Relaxed structures from a DFT study of HBr adsorbed on Mo(110), with half a layer of O in threefold hollows (2×1)

They can include metastable forms and reference structures, such as a clean host or a free molecule. Learned potentials proposed many of the starting structures, and made any amorphous part.

A slab (BrHMo64O8), relaxed in r2SCAN+rVV10 with the first 32 atoms held:
74
Lattice="10.8912 0 0 -3.6304 10.2683 0 0 0 25" pbc="T T F"
Mo 0.908 1.284 5
Mo 3.63 1.284 5
Mo 6.353 1.284 5
Mo 9.076 1.284 5
Mo 0 3.851 5
Mo 2.723 3.851 5
Mo 5.446 3.851 5
Mo 8.168 3.851 5
Mo -0.908 6.418 5
Mo 1.815 6.418 5
Mo 4.538 6.418 5
Mo 7.261 6.418 5
Mo -1.815 8.985 5
Mo 0.908 8.985 5
Mo 3.63 8.985 5
Mo 6.353 8.985 5
Mo 0 0 7.223
Mo 2.723 0 7.223
Mo 5.446 0 7.223
Mo 8.168 0 7.223
Mo -0.908 2.567 7.223
Mo 1.815 2.567 7.223
Mo 4.538 2.567 7.223
Mo 7.261 2.567 7.223
Mo -1.815 5.134 7.223
Mo 0.908 5.134 7.223
Mo 3.63 5.134 7.223
Mo 6.353 5.134 7.223
Mo -2.723 7.701 7.223
Mo 0 7.701 7.223
Mo 2.723 7.701 7.223
Mo 5.446 7.701 7.223
Mo 3.608 1.301 9.414
Mo 9.057 1.299 9.435
Mo 2.701 3.86 9.41
Mo 1.794 6.433 9.417
Mo 0.895 9.009 9.416
Mo 6.345 8.996 9.435
Mo 0.902 1.288 9.481
Mo 6.349 1.293 9.48
Mo 5.433 3.847 9.463
Mo -0.021 3.868 9.495
Mo 8.149 3.869 9.453
Mo -0.922 6.429 9.518
Mo 4.541 6.422 9.468
Mo 7.253 6.43 9.456
Mo -1.82 8.996 9.478
Mo 3.625 8.994 9.48
Mo 5.344 0.091 11.624
Mo 10.782 0.059 11.632
Mo 4.423 2.652 11.604
Mo 9.875 2.657 11.646
Mo 3.494 5.217 11.605
Mo 2.607 7.792 11.621
Mo 1.826 2.53 11.688
Mo 7.262 2.54 11.7
Mo 0.965 5.088 11.679
Mo 6.339 5.115 11.708
Mo 8.963 5.157 11.711
Mo 0.023 7.703 11.66
Mo 5.423 7.69 11.672
Mo 8.038 7.766 11.686
Mo -0.89 10.233 11.681
Mo 4.564 10.25 11.699
O 1.308 0.905 12.8
O 6.747 0.914 12.809
O 5.816 3.445 12.816
O 0.421 3.478 12.825
O 4.862 6.058 12.781
O -1.332 8.641 12.829
O 4.016 8.63 12.809
O -0.311 6.059 12.995
Br 7.746 6.023 13.898
H -0.399 6.074 13.956

A slab (BrHMo64O8), relaxed in r2SCAN+rVV10 with the first 32 atoms held:
74
Lattice="10.8912 0 0 -3.6304 10.2683 0 0 0 25" pbc="T T F"
Mo 0.908 1.284 5
Mo 3.63 1.284 5
Mo 6.353 1.284 5
Mo 9.076 1.284 5
Mo 0 3.851 5
Mo 2.723 3.851 5
Mo 5.446 3.851 5
Mo 8.168 3.851 5
Mo -0.908 6.418 5
Mo 1.815 6.418 5
Mo 4.538 6.418 5
Mo 7.261 6.418 5
Mo -1.815 8.985 5
Mo 0.908 8.985 5
Mo 3.63 8.985 5
Mo 6.353 8.985 5
Mo 0 0 7.223
Mo 2.723 0 7.223
Mo 5.446 0 7.223
Mo 8.168 0 7.223
Mo -0.908 2.567 7.223
Mo 1.815 2.567 7.223
Mo 4.538 2.567 7.223
Mo 7.261 2.567 7.223
Mo -1.815 5.134 7.223
Mo 0.908 5.134 7.223
Mo 3.63 5.134 7.223
Mo 6.353 5.134 7.223
Mo -2.723 7.701 7.223
Mo 0 7.701 7.223
Mo 2.723 7.701 7.223
Mo 5.446 7.701 7.223
Mo 3.611 1.303 9.428
Mo 9.052 1.299 9.418
Mo 8.151 3.86 9.405
Mo 7.246 6.43 9.413
Mo 0.897 8.997 9.436
Mo 6.334 9.005 9.42
Mo 0.901 1.292 9.479
Mo 6.349 1.293 9.479
Mo -0.015 3.847 9.462
Mo 2.701 3.871 9.455
Mo 5.43 3.862 9.49
Mo -0.906 6.42 9.469
Mo 1.812 6.428 9.467
Mo 4.523 6.432 9.501
Mo -1.828 8.997 9.473
Mo 3.624 8.992 9.49
Mo 5.321 0.088 11.633
Mo 10.778 0.083 11.629
Mo 4.434 2.65 11.646
Mo 9.874 2.667 11.609
Mo 8.972 5.219 11.6
Mo 8.047 7.797 11.609
Mo 2.721 0 11.687
Mo 7.276 2.522 11.685
Mo 1.812 2.554 11.699
Mo 0.901 5.135 11.732
Mo 6.398 5.096 11.669
Mo 3.568 5.165 11.713
Mo -0.055 7.691 11.667
Mo 5.46 7.675 11.671
Mo 2.588 7.763 11.729
Mo 4.553 10.233 11.681
O 1.284 0.926 12.806
O 6.764 0.912 12.81
O 0.371 3.448 12.824
O 5.854 3.474 12.809
O -0.586 6.062 12.806
O 5.087 6.055 12.819
O -1.446 8.647 12.803
O 4.124 8.636 12.832
H 1.394 8.728 12.773
Br 2.338 5.937 13.867

A slab (BrHMo64O8), relaxed in r2SCAN+rVV10 with the first 32 atoms held:
74
Lattice="10.8912 0 0 -3.6304 10.2683 0 0 0 25" pbc="T T F"
Mo 0.908 1.284 5
Mo 3.63 1.284 5
Mo 6.353 1.284 5
Mo 9.076 1.284 5
Mo 0 3.851 5
Mo 2.723 3.851 5
Mo 5.446 3.851 5
Mo 8.168 3.851 5
Mo -0.908 6.418 5
Mo 1.815 6.418 5
Mo 4.538 6.418 5
Mo 7.261 6.418 5
Mo -1.815 8.985 5
Mo 0.908 8.985 5
Mo 3.63 8.985 5
Mo 6.353 8.985 5
Mo 0 0 7.223
Mo 2.723 0 7.223
Mo 5.446 0 7.223
Mo 8.168 0 7.223
Mo -0.908 2.567 7.223
Mo 1.815 2.567 7.223
Mo 4.538 2.567 7.223
Mo 7.261 2.567 7.223
Mo -1.815 5.134 7.223
Mo 0.908 5.134 7.223
Mo 3.63 5.134 7.223
Mo 6.353 5.134 7.223
Mo -2.723 7.701 7.223
Mo 0 7.701 7.223
Mo 2.723 7.701 7.223
Mo 5.446 7.701 7.223
Mo 3.611 1.305 9.425
Mo 9.06 1.294 9.428
Mo 2.708 3.867 9.424
Mo 8.154 3.87 9.434
Mo 1.794 6.429 9.398
Mo 0.894 8.999 9.418
Mo 0.906 1.297 9.479
Mo 6.346 1.294 9.479
Mo -0.005 3.854 9.479
Mo 5.445 3.863 9.488
Mo -0.921 6.432 9.483
Mo 4.53 6.413 9.469
Mo 7.233 6.441 9.454
Mo -1.828 8.998 9.505
Mo 3.636 8.988 9.476
Mo 6.351 8.999 9.46
Mo 5.321 0.096 11.615
Mo 4.434 2.647 11.629
Mo 9.879 2.606 11.633
Mo 3.48 5.244 11.585
Mo 8.954 5.25 11.638
Mo 2.62 7.769 11.603
Mo 10.747 0.092 11.677
Mo 1.834 2.524 11.688
Mo 7.279 2.554 11.698
Mo 0.94 5.086 11.686
Mo 6.369 5.11 11.705
Mo 0.046 7.663 11.665
Mo 5.445 7.716 11.747
Mo 8.113 7.715 11.72
Mo -0.885 10.233 11.678
Mo 4.506 10.259 11.678
O 1.364 0.934 12.818
O 6.739 0.939 12.805
O 0.375 3.463 12.799
O 5.837 3.487 12.817
O -0.472 6.029 12.805
O -1.275 8.617 12.824
O 3.953 8.639 12.81
O 4.95 5.995 13.02
Br 6.85 8.584 13.866
H 4.99 6.032 13.984

A slab (BrHMo64O8), relaxed in r2SCAN+rVV10 with the first 32 atoms held:
74
Lattice="10.8912 0 0 -3.6304 10.2683 0 0 0 25" pbc="T T F"
Mo 0.908 1.284 5
Mo 3.63 1.284 5
Mo 6.353 1.284 5
Mo 9.076 1.284 5
Mo 0 3.851 5
Mo 2.723 3.851 5
Mo 5.446 3.851 5
Mo 8.168 3.851 5
Mo -0.908 6.418 5
Mo 1.815 6.418 5
Mo 4.538 6.418 5
Mo 7.261 6.418 5
Mo -1.815 8.985 5
Mo 0.908 8.985 5
Mo 3.63 8.985 5
Mo 6.353 8.985 5
Mo 0 0 7.223
Mo 2.723 0 7.223
Mo 5.446 0 7.223
Mo 8.168 0 7.223
Mo -0.908 2.567 7.223
Mo 1.815 2.567 7.223
Mo 4.538 2.567 7.223
Mo 7.261 2.567 7.223
Mo -1.815 5.134 7.223
Mo 0.908 5.134 7.223
Mo 3.63 5.134 7.223
Mo 6.353 5.134 7.223
Mo -2.723 7.701 7.223
Mo 0 7.701 7.223
Mo 2.723 7.701 7.223
Mo 5.446 7.701 7.223
Mo 3.635 1.285 9.442
Mo 9.062 1.315 9.426
Mo 2.702 3.851 9.425
Mo 8.14 3.876 9.425
Mo 1.8 6.418 9.437
Mo 7.223 6.438 9.43
Mo 0.898 9 9.427
Mo 6.328 9.003 9.422
Mo 0.905 1.288 9.486
Mo 6.354 1.296 9.48
Mo -0.002 3.859 9.483
Mo 5.439 3.859 9.484
Mo -0.919 6.419 9.468
Mo 4.527 6.419 9.476
Mo -1.808 8.988 9.472
Mo 3.635 8.999 9.498
Mo 2.617 7.678 11.534
Mo 10.808 0.116 11.607
Mo 4.43 2.626 11.622
Mo 9.885 2.677 11.63
Mo 3.533 5.181 11.644
Mo 8.954 5.221 11.613
Mo 8.026 7.795 11.601
Mo 5.373 0.006 11.696
Mo 8.203 0.002 11.666
Mo 1.854 2.537 11.701
Mo 7.278 2.556 11.69
Mo 0.913 5.072 11.69
Mo 6.342 5.139 11.697
Mo 0.003 7.662 11.699
Mo -0.893 10.236 11.677
Mo 5.503 7.752 11.759
O 1.326 0.911 12.808
O 6.826 0.961 12.82
O 0.403 3.462 12.823
O 5.839 3.502 12.797
O -0.525 5.997 12.804
O 4.867 6.118 12.828
O -1.444 8.601 12.783
O 4.966 9.007 13.326
Br 1.671 8.527 13.864
H 4.234 8.834 13.937

A slab (BrHMo64O8), relaxed in r2SCAN+rVV10 with the first 32 atoms held:
74
Lattice="10.8912 0 0 -3.6304 10.2683 0 0 0 25" pbc="T T F"
Mo 0.908 1.284 5
Mo 3.63 1.284 5
Mo 6.353 1.284 5
Mo 9.076 1.284 5
Mo 0 3.851 5
Mo 2.723 3.851 5
Mo 5.446 3.851 5
Mo 8.168 3.851 5
Mo -0.908 6.418 5
Mo 1.815 6.418 5
Mo 4.538 6.418 5
Mo 7.261 6.418 5
Mo -1.815 8.985 5
Mo 0.908 8.985 5
Mo 3.63 8.985 5
Mo 6.353 8.985 5
Mo 0 0 7.223
Mo 2.723 0 7.223
Mo 5.446 0 7.223
Mo 8.168 0 7.223
Mo -0.908 2.567 7.223
Mo 1.815 2.567 7.223
Mo 4.538 2.567 7.223
Mo 7.261 2.567 7.223
Mo -1.815 5.134 7.223
Mo 0.908 5.134 7.223
Mo 3.63 5.134 7.223
Mo 6.353 5.134 7.223
Mo -2.723 7.701 7.223
Mo 0 7.701 7.223
Mo 2.723 7.701 7.223
Mo 5.446 7.701 7.223
Mo 3.616 1.304 9.434
Mo 9.061 1.3 9.425
Mo 8.148 3.862 9.398
Mo 7.247 6.432 9.419
Mo 0.892 8.996 9.427
Mo 6.334 9.006 9.425
Mo 0.907 1.296 9.488
Mo 6.348 1.287 9.479
Mo -0.008 3.846 9.469
Mo 2.695 3.873 9.454
Mo 5.433 3.865 9.483
Mo -0.902 6.421 9.476
Mo 1.813 6.432 9.461
Mo 4.525 6.431 9.505
Mo -1.822 8.995 9.479
Mo 3.629 8.998 9.479
Mo 5.341 0.039 11.633
Mo 10.787 0.079 11.629
Mo 4.416 2.683 11.638
Mo 9.834 2.677 11.585
Mo 8.974 5.201 11.603
Mo 8.044 7.798 11.615
Mo 1.83 2.543 11.704
Mo 7.293 2.519 11.686
Mo 0.908 5.149 11.746
Mo 3.575 5.148 11.72
Mo 6.399 5.096 11.664
Mo -0.032 7.693 11.678
Mo 5.469 7.666 11.679
Mo 2.578 7.794 11.677
Mo 4.558 10.226 11.688
Mo -0.889 10.256 11.699
O 1.298 0.921 12.817
O 6.728 0.897 12.799
O 5.881 3.462 12.804
O 5.079 6.05 12.824
O -0.585 6.073 12.81
O -1.43 8.64 12.806
O 4.087 8.636 12.819
O 0.412 3.428 13.02
Br 2.312 6.019 13.866
H 0.454 3.465 13.984

A slab (BrHMo64O8), relaxed in r2SCAN+rVV10 with the first 32 atoms held:
74
Lattice="10.8912 0 0 -3.6304 10.2683 0 0 0 25" pbc="T T F"
Mo 0.908 1.284 5
Mo 3.63 1.284 5
Mo 6.353 1.284 5
Mo 9.076 1.284 5
Mo 0 3.851 5
Mo 2.723 3.851 5
Mo 5.446 3.851 5
Mo 8.168 3.851 5
Mo -0.908 6.418 5
Mo 1.815 6.418 5
Mo 4.538 6.418 5
Mo 7.261 6.418 5
Mo -1.815 8.985 5
Mo 0.908 8.985 5
Mo 3.63 8.985 5
Mo 6.353 8.985 5
Mo 0 0 7.223
Mo 2.723 0 7.223
Mo 5.446 0 7.223
Mo 8.168 0 7.223
Mo -0.908 2.567 7.223
Mo 1.815 2.567 7.223
Mo 4.538 2.567 7.223
Mo 7.261 2.567 7.223
Mo -1.815 5.134 7.223
Mo 0.908 5.134 7.223
Mo 3.63 5.134 7.223
Mo 6.353 5.134 7.223
Mo -2.723 7.701 7.223
Mo 0 7.701 7.223
Mo 2.723 7.701 7.223
Mo 5.446 7.701 7.223
Mo 3.616 1.3 9.424
Mo 9.061 1.303 9.434
Mo 2.702 3.862 9.398
Mo 1.802 6.432 9.419
Mo 0.889 9.006 9.426
Mo 6.338 8.996 9.427
Mo 0.902 1.287 9.479
Mo 6.353 1.296 9.489
Mo 5.438 3.846 9.468
Mo -0.013 3.865 9.483
Mo 8.141 3.873 9.454
Mo -0.921 6.431 9.505
Mo 4.544 6.421 9.476
Mo 7.259 6.432 9.46
Mo -1.816 8.998 9.479
Mo 3.624 8.995 9.479
Mo 10.787 0.039 11.633
Mo 5.342 0.079 11.63
Mo 4.388 2.677 11.585
Mo 9.862 2.683 11.638
Mo 3.528 5.202 11.603
Mo 2.598 7.798 11.615
Mo 1.847 2.519 11.685
Mo 7.276 2.543 11.704
Mo 0.954 5.096 11.665
Mo 6.352 5.148 11.747
Mo 9.021 5.148 11.72
Mo 0.023 7.665 11.679
Mo 5.413 7.692 11.678
Mo 8.024 7.794 11.677
Mo -0.888 10.225 11.688
Mo 4.556 10.255 11.699
O 1.283 0.896 12.799
O 6.744 0.92 12.817
O 0.435 3.462 12.805
O -0.367 6.049 12.824
O 4.86 6.072 12.81
O -1.359 8.635 12.818
O 4.016 8.64 12.805
O 5.858 3.428 13.021
Br 7.758 6.018 13.865
H 5.901 3.461 13.985

A slab (BrHMo64O8), relaxed in r2SCAN+rVV10 with the first 32 atoms held:
74
Lattice="10.8912 0 0 -3.6304 10.2683 0 0 0 25" pbc="T T F"
Mo 0.908 1.284 5
Mo 3.63 1.284 5
Mo 6.353 1.284 5
Mo 9.076 1.284 5
Mo 0 3.851 5
Mo 2.723 3.851 5
Mo 5.446 3.851 5
Mo 8.168 3.851 5
Mo -0.908 6.418 5
Mo 1.815 6.418 5
Mo 4.538 6.418 5
Mo 7.261 6.418 5
Mo -1.815 8.985 5
Mo 0.908 8.985 5
Mo 3.63 8.985 5
Mo 6.353 8.985 5
Mo 0 0 7.223
Mo 2.723 0 7.223
Mo 5.446 0 7.223
Mo 8.168 0 7.223
Mo -0.908 2.567 7.223
Mo 1.815 2.567 7.223
Mo 4.538 2.567 7.223
Mo 7.261 2.567 7.223
Mo -1.815 5.134 7.223
Mo 0.908 5.134 7.223
Mo 3.63 5.134 7.223
Mo 6.353 5.134 7.223
Mo -2.723 7.701 7.223
Mo 0 7.701 7.223
Mo 2.723 7.701 7.223
Mo 5.446 7.701 7.223
Mo 9.055 1.295 9.398
Mo 8.155 3.865 9.419
Mo 1.8 6.429 9.428
Mo 7.242 6.439 9.425
Mo 0.893 9.005 9.434
Mo 6.338 9.001 9.424
Mo 0.9 1.279 9.469
Mo 3.603 1.306 9.454
Mo 6.34 1.298 9.483
Mo 0.006 3.854 9.476
Mo 2.721 3.865 9.46
Mo 5.433 3.864 9.505
Mo -0.914 6.428 9.479
Mo 4.537 6.431 9.479
Mo -1.816 8.998 9.489
Mo 3.625 8.988 9.479
Mo 5.324 0.115 11.638
Mo 10.741 0.11 11.585
Mo 9.882 2.635 11.603
Mo 8.951 5.231 11.615
Mo 2.618 7.74 11.633
Mo 8.064 7.781 11.629
Mo 7.307 2.529 11.665
Mo 1.815 2.582 11.747
Mo 4.483 2.581 11.72
Mo 0.875 5.125 11.678
Mo 6.376 5.099 11.679
Mo 3.486 5.226 11.677
Mo 0.018 7.688 11.699
Mo 5.465 7.658 11.688
Mo -0.893 10.244 11.704
Mo 4.57 10.22 11.686
O 6.788 0.895 12.805
O 0.323 3.505 12.81
O 5.987 3.483 12.825
O -0.522 6.073 12.805
O 4.995 6.068 12.818
O -1.424 8.622 12.817
O 4.005 8.598 12.799
O 1.32 0.862 13.02
Br 3.221 3.45 13.866
H 1.36 0.9 13.984

A slab (BrHMo64O8), relaxed in r2SCAN+rVV10 with the first 32 atoms held:
74
Lattice="10.8912 0 0 -3.6304 10.2683 0 0 0 25" pbc="T T F"
Mo 0.908 1.284 5
Mo 3.63 1.284 5
Mo 6.353 1.284 5
Mo 9.076 1.284 5
Mo 0 3.851 5
Mo 2.723 3.851 5
Mo 5.446 3.851 5
Mo 8.168 3.851 5
Mo -0.908 6.418 5
Mo 1.815 6.418 5
Mo 4.538 6.418 5
Mo 7.261 6.418 5
Mo -1.815 8.985 5
Mo 0.908 8.985 5
Mo 3.63 8.985 5
Mo 6.353 8.985 5
Mo 0 0 7.223
Mo 2.723 0 7.223
Mo 5.446 0 7.223
Mo 8.168 0 7.223
Mo -0.908 2.567 7.223
Mo 1.815 2.567 7.223
Mo 4.538 2.567 7.223
Mo 7.261 2.567 7.223
Mo -1.815 5.134 7.223
Mo 0.908 5.134 7.223
Mo 3.63 5.134 7.223
Mo 6.353 5.134 7.223
Mo -2.723 7.701 7.223
Mo 0 7.701 7.223
Mo 2.723 7.701 7.223
Mo 5.446 7.701 7.223
Mo 3.612 1.299 9.435
Mo 9.054 1.301 9.415
Mo 8.146 3.86 9.41
Mo 7.24 6.433 9.417
Mo 0.9 8.996 9.435
Mo 6.341 9.009 9.416
Mo 0.904 1.293 9.48
Mo 6.347 1.289 9.481
Mo -0.012 3.848 9.463
Mo 2.704 3.87 9.454
Mo 5.424 3.868 9.496
Mo -0.904 6.422 9.469
Mo 1.808 6.43 9.455
Mo 4.524 6.43 9.518
Mo -1.821 8.994 9.48
Mo 3.626 8.997 9.477
Mo 5.337 0.061 11.631
Mo 10.79 0.089 11.625
Mo 4.431 2.654 11.647
Mo 9.869 2.653 11.604
Mo 8.941 5.215 11.605
Mo 8.052 7.794 11.62
Mo 1.818 2.539 11.701
Mo 7.273 2.531 11.688
Mo 0.896 5.116 11.707
Mo 6.412 5.088 11.678
Mo 3.52 5.162 11.707
Mo -0.022 7.69 11.672
Mo 5.467 7.703 11.66
Mo 2.593 7.766 11.686
Mo -0.882 10.25 11.699
Mo 4.557 10.233 11.68
O 1.301 0.914 12.81
O 6.756 0.905 12.799
O 0.371 3.445 12.815
O 5.866 3.479 12.825
O -0.583 6.057 12.781
O -1.429 8.63 12.809
O 4.114 8.642 12.829
O 5.143 6.058 12.998
Br 2.304 6.029 13.896
H 5.062 6.063 13.96

A slab (BrHMo64O8), relaxed in rev-vdW-DF2 with the first 32 atoms held:
74
Lattice="10.9054 0 0 -3.6351 10.2817 0 0 0 25.0325" pbc="T T F"
Mo 0.909 1.286 5.006
Mo 3.635 1.286 5.006
Mo 6.361 1.286 5.006
Mo 9.088 1.286 5.006
Mo 0 3.856 5.006
Mo 2.727 3.856 5.006
Mo 5.453 3.856 5.006
Mo 8.179 3.856 5.006
Mo -0.909 6.426 5.006
Mo 1.817 6.426 5.006
Mo 4.544 6.426 5.006
Mo 7.27 6.426 5.006
Mo -1.817 8.997 5.006
Mo 0.909 8.997 5.006
Mo 3.635 8.997 5.006
Mo 6.361 8.997 5.006
Mo 0 0 7.232
Mo 2.727 0 7.232
Mo 5.453 0 7.232
Mo 8.179 0 7.232
Mo -0.909 2.57 7.232
Mo 1.817 2.57 7.232
Mo 4.544 2.57 7.232
Mo 7.27 2.57 7.232
Mo -1.817 5.141 7.232
Mo 0.909 5.141 7.232
Mo 3.635 5.141 7.232
Mo 6.361 5.141 7.232
Mo -2.727 7.711 7.232
Mo 0 7.711 7.232
Mo 2.727 7.711 7.232
Mo 5.453 7.711 7.232
Mo 3.617 1.302 9.423
Mo 9.071 1.304 9.449
Mo 2.706 3.863 9.417
Mo 1.794 6.443 9.428
Mo 0.887 9.018 9.431
Mo 6.35 9.009 9.444
Mo 0.9 1.291 9.493
Mo 6.353 1.29 9.486
Mo -0.021 3.866 9.506
Mo 5.441 3.855 9.472
Mo 8.156 3.876 9.47
Mo -0.928 6.441 9.516
Mo 4.542 6.431 9.484
Mo 7.256 6.437 9.467
Mo -1.821 9.01 9.488
Mo 3.627 9.006 9.492
Mo 5.348 0.11 11.633
Mo 4.438 2.682 11.619
Mo 3.51 5.221 11.615
Mo 2.598 7.809 11.635
Mo 10.794 0.07 11.653
Mo 1.833 2.537 11.688
Mo 7.242 2.565 11.71
Mo 9.914 2.639 11.68
Mo 0.937 5.109 11.68
Mo 6.324 5.156 11.735
Mo 9.009 5.209 11.727
Mo 0.004 7.682 11.689
Mo 5.415 7.721 11.687
Mo 8.036 7.788 11.705
Mo -0.895 10.252 11.688
Mo 4.552 10.279 11.71
O 1.312 0.905 12.825
O 6.754 0.909 12.843
O 0.469 3.474 12.841
H 8.691 3.459 12.818
O 4.846 6.095 12.812
O -1.359 8.661 12.841
O 4.008 8.654 12.828
O 5.825 3.471 12.856
O -0.356 6.069 12.86
Br 7.743 6.112 13.862

A slab (BrHMo64O8), relaxed in vdW-DF2 with the first 32 atoms held:
74
Lattice="11.1831 0 0 -3.7277 10.5435 0 0 0 25.67" pbc="T T F"
Mo 0.932 1.318 5.134
Mo 3.727 1.318 5.134
Mo 6.523 1.318 5.134
Mo 9.319 1.318 5.134
Mo 0 3.954 5.134
Mo 2.796 3.954 5.134
Mo 5.592 3.954 5.134
Mo 8.387 3.954 5.134
Mo -0.932 6.59 5.134
Mo 1.864 6.59 5.134
Mo 4.66 6.59 5.134
Mo 7.456 6.59 5.134
Mo -1.864 9.226 5.134
Mo 0.932 9.226 5.134
Mo 3.727 9.226 5.134
Mo 6.523 9.226 5.134
Mo 0 0 7.417
Mo 2.796 0 7.417
Mo 5.592 0 7.417
Mo 8.387 0 7.417
Mo -0.932 2.636 7.417
Mo 1.864 2.636 7.417
Mo 4.66 2.636 7.417
Mo 7.456 2.636 7.417
Mo -1.864 5.272 7.417
Mo 0.932 5.272 7.417
Mo 3.727 5.272 7.417
Mo 6.523 5.272 7.417
Mo -2.796 7.907 7.417
Mo 0 7.907 7.417
Mo 2.796 7.907 7.417
Mo 5.592 7.907 7.417
Mo 0.926 1.325 9.737
Mo 3.71 1.337 9.662
Mo 6.518 1.323 9.729
Mo 9.305 1.336 9.69
Mo 2.774 3.962 9.656
Mo 5.582 3.954 9.716
Mo 8.365 3.976 9.713
Mo 1.841 6.608 9.669
Mo 4.662 6.595 9.724
Mo 7.443 6.601 9.709
Mo -1.865 9.238 9.734
Mo 0.91 9.248 9.669
Mo 3.723 9.235 9.734
Mo 6.513 9.24 9.686
Mo -0.021 3.967 9.751
Mo -0.949 6.604 9.764
Mo 5.472 0.108 11.929
Mo 4.537 2.745 11.912
Mo 3.584 5.344 11.912
Mo 2.651 8.009 11.931
Mo 11.057 0.072 11.953
Mo 1.892 2.59 11.987
Mo 7.443 2.614 12.011
Mo 10.149 2.7 11.98
Mo 0.98 5.225 11.983
Mo 6.507 5.274 12.031
Mo 9.212 5.335 12.033
Mo 0.03 7.868 11.992
Mo 5.577 7.902 11.987
Mo 8.228 7.975 12.004
Mo -0.895 10.505 11.991
Mo 4.689 10.526 12.015
O 1.343 0.914 13.122
O 6.922 0.915 13.14
O 0.479 3.55 13.139
O 5.967 3.545 13.146
H 8.924 3.518 13.134
O 4.968 6.233 13.1
O -1.394 8.873 13.131
O 4.115 8.857 13.123
O -0.363 6.217 13.154
Br 7.955 6.26 14.297

A slab (BrHMo64O8), relaxed in RPBE with the first 32 atoms held:
74
Lattice="10.9969 0 0 -3.6656 10.3679 0 0 0 25.2425" pbc="T T F"
Mo 0.917 1.297 5.048
Mo 3.665 1.297 5.048
Mo 6.415 1.297 5.048
Mo 9.164 1.297 5.048
Mo 0 3.888 5.048
Mo 2.749 3.888 5.048
Mo 5.499 3.888 5.048
Mo 8.247 3.888 5.048
Mo -0.917 6.48 5.048
Mo 1.833 6.48 5.048
Mo 4.582 6.48 5.048
Mo 7.331 6.48 5.048
Mo -1.833 9.072 5.048
Mo 0.917 9.072 5.048
Mo 3.665 9.072 5.048
Mo 6.415 9.072 5.048
Mo 0 0 7.293
Mo 2.749 0 7.293
Mo 5.499 0 7.293
Mo 8.247 0 7.293
Mo -0.917 2.592 7.293
Mo 1.833 2.592 7.293
Mo 4.582 2.592 7.293
Mo 7.331 2.592 7.293
Mo -1.833 5.184 7.293
Mo 0.917 5.184 7.293
Mo 3.665 5.184 7.293
Mo 6.415 5.184 7.293
Mo -2.749 7.776 7.293
Mo 0 7.776 7.293
Mo 2.749 7.776 7.293
Mo 5.499 7.776 7.293
Mo 3.647 1.314 9.502
Mo 9.148 1.314 9.53
Mo 2.728 3.895 9.495
Mo 1.809 6.498 9.508
Mo 0.895 9.094 9.51
Mo 6.404 9.084 9.527
Mo 0.909 1.301 9.572
Mo 6.408 1.302 9.566
Mo -0.021 3.899 9.587
Mo 5.487 3.888 9.552
Mo 8.224 3.91 9.553
Mo -0.934 6.495 9.599
Mo 4.583 6.485 9.563
Mo 7.318 6.49 9.551
Mo -1.835 9.085 9.569
Mo 3.658 9.082 9.572
Mo 5.396 0.113 11.723
Mo 10.887 0.072 11.744
Mo 4.478 2.705 11.708
Mo 3.541 5.264 11.705
Mo 2.624 7.877 11.725
Mo 1.847 2.554 11.784
Mo 7.302 2.577 11.809
Mo 9.996 2.664 11.774
Mo 0.947 5.148 11.777
Mo 6.379 5.191 11.84
Mo 9.082 5.255 11.832
Mo 0.008 7.743 11.784
Mo 5.464 7.777 11.788
Mo 8.109 7.845 11.802
Mo -0.902 10.333 11.784
Mo 4.592 10.357 11.808
O 1.327 0.905 12.929
O 6.815 0.903 12.949
O 0.479 3.497 12.947
H 8.767 3.492 12.898
O 4.884 6.134 12.917
O -1.361 8.731 12.945
O 4.049 8.716 12.934
O 5.874 3.484 12.962
O -0.344 6.119 12.968
Br 7.814 6.155 14.006
